Relaxed structures: Pnma Mg2SiO4(010) on Pmc21 ScAlN2(010) [wurtzite (10-10)]

1 cell of Mg2SiO4(010) on 3 of ScAlN2(010), with [001] along [001]; the film is strained by +4.1% and −1.5% in the plane and −0.5% along its normal. The learned potential PET-MAD placed the film on the substrate, for up to three pairs of terminations. DFT then relaxed up to 6 Å on each side of the interface, with the rest of the substrate held and the rest of the film rigid, and the same atoms of each slab alone.

The interface (24 Al, 28 Mg, 48 N, 56 O, 24 Sc and 14 Si atoms), relaxed in r2SCAN+rVV10:
194
Lattice="0 4.9339 0 -9.9652 0 0 0 0 57.6" pbc="T T F"
N -6.65 2.862 7.085
N -3.328 2.862 7.085
N -0.006 2.862 7.085
Sc -6.649 4.903 7.06
Sc -3.328 4.903 7.06
Sc -0.006 4.903 7.06
Al -8.311 2.433 7.922
Al -4.989 2.433 7.922
Al -1.668 2.433 7.922
N -8.311 0.511 8.067
N -4.989 0.511 8.067
N -1.667 0.511 8.067
N -8.31 2.97 9.736
N -4.988 2.97 9.736
N -1.666 2.97 9.736
Al -8.309 4.844 9.856
Al -4.988 4.844 9.856
Al -1.666 4.844 9.856
N -6.648 0.309 10.761
N -3.326 0.309 10.761
N -0.005 0.309 10.761
Sc -6.647 2.473 10.808
Sc -3.325 2.473 10.808
Sc -0.004 2.473 10.808
Sc -6.644 0.003 12.877
Sc -3.322 0.003 12.877
Sc 0 0.003 12.877
N -6.644 2.775 12.925
N -3.322 2.775 12.925
N 0 2.775 12.925
Al -8.304 2.375 13.852
Al -4.983 2.375 13.852
Al -1.661 2.375 13.852
N -8.304 0.497 13.971
N -4.983 0.497 13.971
N -1.661 0.497 13.971
N -8.304 2.964 15.624
N -4.983 2.964 15.624
N -1.661 2.964 15.624
Al -8.304 4.842 15.743
Al -4.983 4.842 15.743
Al -1.661 4.842 15.743
N -6.644 0.308 16.67
N -3.322 0.308 16.67
N 0 0.308 16.67
Sc -6.644 2.47 16.718
Sc -3.322 2.47 16.718
Sc 0 2.47 16.718
Sc -6.644 0.003 18.793
Sc -3.322 0.003 18.793
Sc 0 0.003 18.793
N -6.644 2.775 18.841
N -3.322 2.775 18.841
N 0 2.775 18.841
Al -8.304 2.375 19.768
Al -4.983 2.375 19.768
Al -1.661 2.375 19.768
N -8.304 0.497 19.887
N -4.983 0.497 19.887
N -1.661 0.497 19.887
N -8.304 2.964 21.539
N -4.983 2.964 21.539
N -1.661 2.964 21.539
Al -8.304 4.842 21.658
Al -4.983 4.842 21.658
Al -1.661 4.842 21.658
N -6.644 0.308 22.585
N -3.322 0.308 22.585
N 0 0.308 22.585
Sc -6.644 2.47 22.633
Sc -3.322 2.47 22.633
Sc 0 2.47 22.633
Sc -6.655 0.004 24.69
Sc -0.004 0.003 24.731
N -3.28 2.783 24.731
N -0.003 2.772 24.749
Sc -3.266 4.929 24.672
N -6.638 2.78 24.774
Al -4.929 2.386 25.636
N -4.944 0.513 25.678
Al -8.337 2.371 25.699
Al -1.643 2.366 25.699
N -8.299 0.487 25.794
N -1.667 0.485 25.841
N -4.862 2.961 27.436
Al -4.915 4.855 27.39
N -8.372 2.948 27.485
N -1.643 2.949 27.462
Al -8.336 4.84 27.605
Al -1.621 4.862 27.659
Sc -6.633 2.377 28.323
N -6.542 0.29 28.378
N -9.947 0.399 28.465
N -3.434 0.315 28.616
Sc -3.191 2.524 28.625
Sc -0.037 2.429 28.714
Mg -5.158 4.618 29.84
O -1.662 2.996 30.228
O -6.479 2.933 30.318
O -9.248 3.171 31.262
O -4.186 2.771 31.361
Si -0.802 3.805 31.38
O -5.749 0.514 31.514
O -0.876 0.462 31.547
Si -5.689 2.143 31.514
Mg -7.58 4.139 31.629
Mg -2.448 1.693 31.654
Mg -9.75 1.687 32.777
O -6.343 2.872 32.829
O -1.37 3.04 32.765
Mg -4.739 4.213 32.94
O -8.135 0.381 33.131
O -3.184 0.608 33.157
O -0.349 0.379 34.434
O -5.348 0.626 34.437
Si -3.866 1.367 34.448
O -8.838 2.94 34.385
O -3.868 2.998 34.406
Mg -1.988 4.133 34.396
Si -8.844 4.572 34.431
Mg -7.021 1.78 34.458
O -8.124 0.367 35.722
O -3.156 0.644 35.728
Mg -9.76 1.733 35.909
Mg -4.78 4.2 35.908
O -6.404 2.825 36.088
O -1.436 3.1 36.094
O -5.696 0.461 37.386
O -0.686 0.539 37.386
Mg -2.549 1.693 37.386
Si -5.71 2.092 37.386
O -4.228 2.847 37.387
O -9.217 3.107 37.386
Si -0.736 3.841 37.386
Mg -7.535 4.248 37.386
O -6.403 2.824 38.685
O -1.435 3.1 38.679
Mg -9.762 1.734 38.865
Mg -4.779 4.199 38.864
O -8.125 0.367 39.049
O -3.156 0.644 39.043
O -0.343 0.359 40.343
O -5.333 0.621 40.342
Si -3.85 1.375 40.342
Mg -7.01 1.773 40.343
O -8.874 2.928 40.342
O -3.865 3.007 40.342
Mg -2.026 4.154 40.343
Si -8.825 4.559 40.342
O -8.124 0.367 41.634
O -3.156 0.644 41.64
Mg -9.76 1.733 41.82
Mg -4.78 4.2 41.82
O -6.404 2.825 42
O -1.436 3.1 42.006
O -5.696 0.461 43.298
O -0.686 0.539 43.298
Mg -2.549 1.693 43.297
Si -5.71 2.092 43.298
O -4.228 2.847 43.298
O -9.217 3.107 43.298
Si -0.736 3.841 43.298
Mg -7.535 4.248 43.298
O -6.403 2.824 44.597
O -1.435 3.1 44.591
Mg -9.762 1.734 44.776
Mg -4.779 4.199 44.775
O -8.125 0.367 44.961
O -3.156 0.644 44.955
Si -3.874 1.359 46.233
O -3.913 2.986 46.221
O -0.32 0.422 46.263
O -5.357 0.612 46.253
Mg -7.039 1.767 46.251
O -8.824 2.96 46.306
Mg -1.972 4.201 46.26
Si -8.828 4.596 46.291
O -3.158 0.581 47.485
O -8.075 0.363 47.583
Mg -4.832 4.144 47.664
O -1.328 3.219 47.894
Mg -9.65 1.885 47.966
O -6.497 2.715 48.008
Mg -2.396 1.853 48.843
O -4.166 2.636 48.944
O -0.818 0.74 49.153
Si -5.652 2 49.25
Mg -7.514 4.074 49.188
O -5.566 0.357 49.329
Si -0.898 4.07 49.302
O -9.357 3.422 49.475
O -2.176 3.692 50.282
Mg -4.206 3.897 50.422
O -6.057 2.869 50.551

The strained slab of Pnma Mg2SiO4(010) alone (28 Mg, 56 O and 14 Si atoms), relaxed in r2SCAN+rVV10:
98
Lattice="0 4.9339 0 -9.9652 0 0 0 0 33.6" pbc="T T F"
O -6.041 2.863 6.578
Mg -4.188 3.9 6.719
O -2.167 3.689 6.855
O -9.347 3.415 7.662
O -5.555 0.36 7.807
Si -0.888 4.065 7.84
Si -5.645 2.003 7.889
O -0.808 0.737 7.988
Mg -7.51 4.075 7.958
O -4.158 2.636 8.199
Mg -2.384 1.847 8.301
O -6.492 2.715 9.128
Mg -9.645 1.88 9.181
O -1.32 3.216 9.246
Mg -4.824 4.145 9.477
O -8.069 0.364 9.557
O -3.155 0.577 9.653
O -8.819 2.961 10.832
O -0.316 0.425 10.874
O -5.356 0.608 10.886
Si -3.871 1.354 10.911
Mg -7.032 1.768 10.903
O -3.908 2.982 10.915
Mg -1.968 4.198 10.893
Si -8.823 4.599 10.853
O -8.12 0.366 12.183
O -3.153 0.643 12.189
Mg -9.756 1.731 12.37
Mg -4.777 4.199 12.369
O -6.401 2.823 12.549
O -1.433 3.099 12.555
O -5.692 0.46 13.847
O -0.682 0.537 13.847
Mg -2.546 1.691 13.847
Si -5.707 2.091 13.847
O -4.224 2.846 13.848
O -9.213 3.106 13.848
Si -0.732 3.84 13.847
Mg -7.531 4.246 13.847
O -6.399 2.823 15.147
O -1.431 3.099 15.14
Mg -9.758 1.732 15.326
Mg -4.775 4.198 15.325
O -8.121 0.365 15.51
O -3.152 0.642 15.504
O -0.34 0.358 16.804
O -5.329 0.619 16.803
Si -3.847 1.373 16.803
Mg -7.006 1.771 16.804
O -8.87 2.926 16.803
O -3.862 3.005 16.803
Mg -2.022 4.152 16.804
Si -8.821 4.558 16.803
O -8.12 0.366 18.095
O -3.153 0.643 18.101
Mg -9.756 1.731 18.282
Mg -4.777 4.199 18.281
O -6.401 2.823 18.461
O -1.433 3.099 18.467
O -5.692 0.46 19.759
O -0.682 0.537 19.759
Mg -2.546 1.691 19.759
Si -5.707 2.091 19.759
O -4.224 2.846 19.759
O -9.213 3.106 19.759
Si -0.732 3.84 19.759
Mg -7.531 4.246 19.759
O -6.399 2.823 21.058
O -1.431 3.099 21.052
Mg -9.758 1.732 21.238
Mg -4.775 4.198 21.236
O -8.121 0.365 21.422
O -3.152 0.642 21.416
O -0.316 0.42 22.724
O -5.354 0.611 22.714
Si -3.871 1.357 22.694
Mg -7.035 1.766 22.712
O -3.91 2.984 22.682
Mg -1.969 4.199 22.721
O -8.821 2.958 22.767
Si -8.825 4.594 22.752
O -3.154 0.579 23.946
O -8.071 0.362 24.044
Mg -4.828 4.143 24.125
Mg -9.647 1.883 24.427
O -1.324 3.218 24.355
O -6.493 2.714 24.47
Mg -2.392 1.851 25.304
O -4.162 2.634 25.405
O -0.814 0.738 25.614
Mg -7.511 4.073 25.649
Si -5.649 1.998 25.711
O -5.562 0.356 25.79
Si -0.894 4.068 25.763
O -9.354 3.42 25.936
O -2.173 3.69 26.743
Mg -4.202 3.896 26.883
O -6.053 2.868 27.012
